Relaxed structures from a DFT study of Ta substituting for Al at the Σ5 (310)[001] symmetric tilt grain boundary in CsCl-type RuAl

They can include metastable forms and reference structures, such as a clean host or a free molecule. Learned potentials proposed many of the starting structures, and made any amorphous part.

A bicrystal and its third vector (Al77Ru78Ta), relaxed in r2SCAN:
156
Lattice="8.9491 0 0 0 9.4332 0.0035 -0.0001 0.0092 25.0845" pbc="T T T"
Ru 1.493 8.673 0.615
Ru 4.476 8.681 0.613
Ru 7.459 8.673 0.615
Al 0.001 4.09 0.864
Al 2.984 4.087 0.864
Al 5.968 4.087 0.864
Ru 1.494 5.916 1.695
Ru 4.476 5.916 1.697
Ru 7.457 5.916 1.695
Al 0.001 0.981 1.96
Al 2.976 0.987 1.954
Al 5.975 0.987 1.954
Ru 1.49 2.96 2.549
Ru 4.476 2.959 2.543
Ru 7.461 2.96 2.549
Al 0.001 7.744 2.639
Al 2.983 7.748 2.635
Al 5.968 7.748 2.635
Al 0.001 4.803 3.631
Al 2.979 4.798 3.634
Al 5.972 4.798 3.634
Ru 1.492 0.102 3.68
Ru 4.476 0.108 3.664
Ru 7.459 0.102 3.68
Al 2.982 2.025 4.546
Al 5.969 2.025 4.546
Ru 1.492 6.712 4.495
Ru 4.476 6.703 4.48
Ru 7.459 6.712 4.495
Al 0.001 2.024 4.552
Ru 1.489 3.87 5.509
Ru 4.476 3.865 5.496
Ru 7.462 3.87 5.509
Al 0.001 8.557 5.536
Al 3.011 8.557 5.518
Al 5.94 8.557 5.518
Ru 1.497 1.026 6.441
Ru 4.475 1.027 6.434
Ru 7.454 1.026 6.441
Al 0.001 5.795 6.373
Al 2.997 5.788 6.374
Al 5.954 5.788 6.374
Al 0.001 2.857 7.403
Al 3.005 2.861 7.394
Al 5.946 2.861 7.395
Ru 1.519 7.64 7.39
Ru 4.475 7.62 7.425
Ru 7.432 7.64 7.39
Al 0.001 0.116 8.322
Al 2.993 0.117 8.323
Al 5.958 0.117 8.323
Ru 1.508 4.782 8.25
Ru 4.475 4.822 8.262
Ru 7.443 4.782 8.25
Ta 0.001 6.63 9.245
Al 2.992 6.613 9.32
Al 5.959 6.613 9.32
Ru 1.503 1.98 9.374
Ru 4.475 1.982 9.368
Ru 7.448 1.98 9.374
Al 0.001 3.903 10.047
Al 3 3.939 10.046
Al 5.951 3.939 10.046
Ru 1.508 8.516 10.235
Ru 4.475 8.488 10.216
Ru 7.443 8.516 10.235
Al 0.001 0.838 11.045
Al 3.008 0.833 11.053
Al 5.943 0.832 11.053
Ru 1.49 5.62 11.369
Ru 4.475 5.618 11.386
Ru 7.46 5.62 11.369
Al 0.001 7.681 12.016
Al 2.993 7.657 11.997
Al 5.958 7.657 11.997
Ru 0.001 2.916 12.27
Ru 2.983 2.917 12.263
Ru 5.968 2.917 12.263
Ru 1.496 0.767 13.167
Ru 4.475 0.782 13.182
Ru 7.456 0.767 13.167
Al 0.001 5.361 13.419
Al 2.984 5.36 13.426
Al 5.967 5.36 13.426
Ru 1.492 3.533 14.261
Ru 4.475 3.532 14.261
Ru 7.459 3.533 14.261
Al 0.001 8.469 14.527
Al 2.984 8.469 14.522
Al 5.967 8.469 14.522
Ru 1.492 6.492 15.108
Ru 4.475 6.493 15.11
Ru 7.459 6.492 15.108
Al 0.001 1.699 15.194
Al 2.984 1.701 15.198
Al 5.966 1.701 15.197
Al 0.001 4.649 16.192
Al 2.985 4.649 16.193
Al 5.966 4.649 16.193
Ru 1.493 9.349 16.248
Ru 4.475 9.349 16.248
Ru 7.458 9.349 16.248
Ru 1.493 2.739 17.048
Ru 7.458 2.739 17.048
Ru 4.475 2.739 17.051
Al 0.001 7.419 17.104
Al 2.985 7.419 17.104
Al 5.966 7.419 17.104
Al 0.001 0.902 18.113
Al 2.984 0.901 18.113
Al 5.967 0.901 18.113
Ru 1.493 5.578 18.062
Ru 4.475 5.578 18.063
Ru 7.458 5.578 18.062
Al 0.001 3.653 18.938
Al 2.984 3.653 18.939
Al 5.967 3.653 18.939
Ru 1.492 8.409 18.991
Ru 4.475 8.409 18.992
Ru 7.459 8.409 18.991
Ru 1.492 1.823 19.979
Ru 4.476 1.824 19.978
Ru 7.459 1.823 19.979
Al 0.001 6.564 19.962
Al 2.984 6.564 19.963
Al 5.967 6.564 19.963
Ru 1.493 4.626 20.81
Ru 4.476 4.626 20.81
Ru 7.459 4.626 20.81
Al 0.001 9.326 20.865
Al 2.984 9.326 20.865
Al 5.967 9.326 20.865
Al 0.001 2.843 21.866
Al 2.984 2.843 21.866
Al 5.967 2.843 21.866
Ru 1.492 7.461 21.928
Ru 4.476 7.462 21.928
Ru 7.459 7.461 21.928
Al 0.001 5.5 22.582
Al 2.984 5.5 22.584
Al 5.967 5.5 22.584
Ru 1.492 0.967 22.747
Ru 4.476 0.965 22.745
Ru 7.459 0.967 22.747
Al 0.001 8.646 23.58
Al 2.983 8.647 23.579
Al 5.968 8.647 23.579
Ru 1.492 3.832 23.919
Ru 4.476 3.83 23.918
Ru 7.459 3.832 23.919
Al 0.001 1.8 24.52
Al 2.986 1.799 24.516
Al 5.965 1.799 24.516
Ru 0.001 6.551 24.783
Ru 2.989 6.555 24.786
Ru 5.962 6.555 24.786

A bicrystal and its third vector (Al25Ru26Ta), relaxed in r2SCAN:
52
Lattice="2.983 0 0 0 9.4332 0.0076 0.0001 0.0201 25.1625" pbc="T T T"
Ru 1.493 8.671 0.603
Al 0.001 4.079 0.858
Ru 1.493 5.908 1.68
Al 0.001 0.992 1.938
Ru 1.493 2.962 2.549
Al 0.001 7.739 2.631
Ru 1.493 0.107 3.648
Al 0.001 4.801 3.629
Al 0.001 2.015 4.547
Ru 1.493 6.704 4.493
Ru 1.493 3.863 5.506
Al 0.001 8.569 5.476
Ru 1.493 1.006 6.438
Al 0.001 5.775 6.363
Al 0.001 2.821 7.378
Ru 1.493 7.639 7.379
Al 0.001 0.118 8.331
Ru 1.493 4.752 8.272
Ta 0.001 6.627 9.269
Ru 1.493 1.971 9.373
Al 0.001 3.882 10.095
Ru 1.493 8.534 10.274
Al 0.001 0.884 11.089
Ru 1.493 5.639 11.384
Al 0.001 7.7 12.076
Ru 0.001 2.939 12.34
Ru 1.493 0.79 13.223
Al 0.001 5.397 13.481
Ru 1.493 3.564 14.326
Al 0.001 8.487 14.587
Ru 1.492 6.515 15.186
Al 0.001 1.726 15.256
Al 0.001 4.671 16.261
Ru 1.492 9.375 16.305
Ru 1.492 2.763 17.114
Al 0.001 7.448 17.171
Ru 1.492 5.605 18.129
Al 0.001 0.923 18.172
Al 0.001 3.68 19.002
Ru 1.492 8.434 19.058
Ru 1.492 1.848 20.036
Al 0.001 6.589 20.029
Ru 1.492 4.649 20.875
Al 0.001 9.353 20.93
Al 0.001 2.865 21.928
Ru 1.493 7.487 21.991
Al 0.001 5.527 22.649
Ru 1.493 0.99 22.811
Al 0.001 8.67 23.645
Ru 1.493 3.858 23.984
Al 0.001 1.827 24.576
Ru 0.001 6.578 24.854
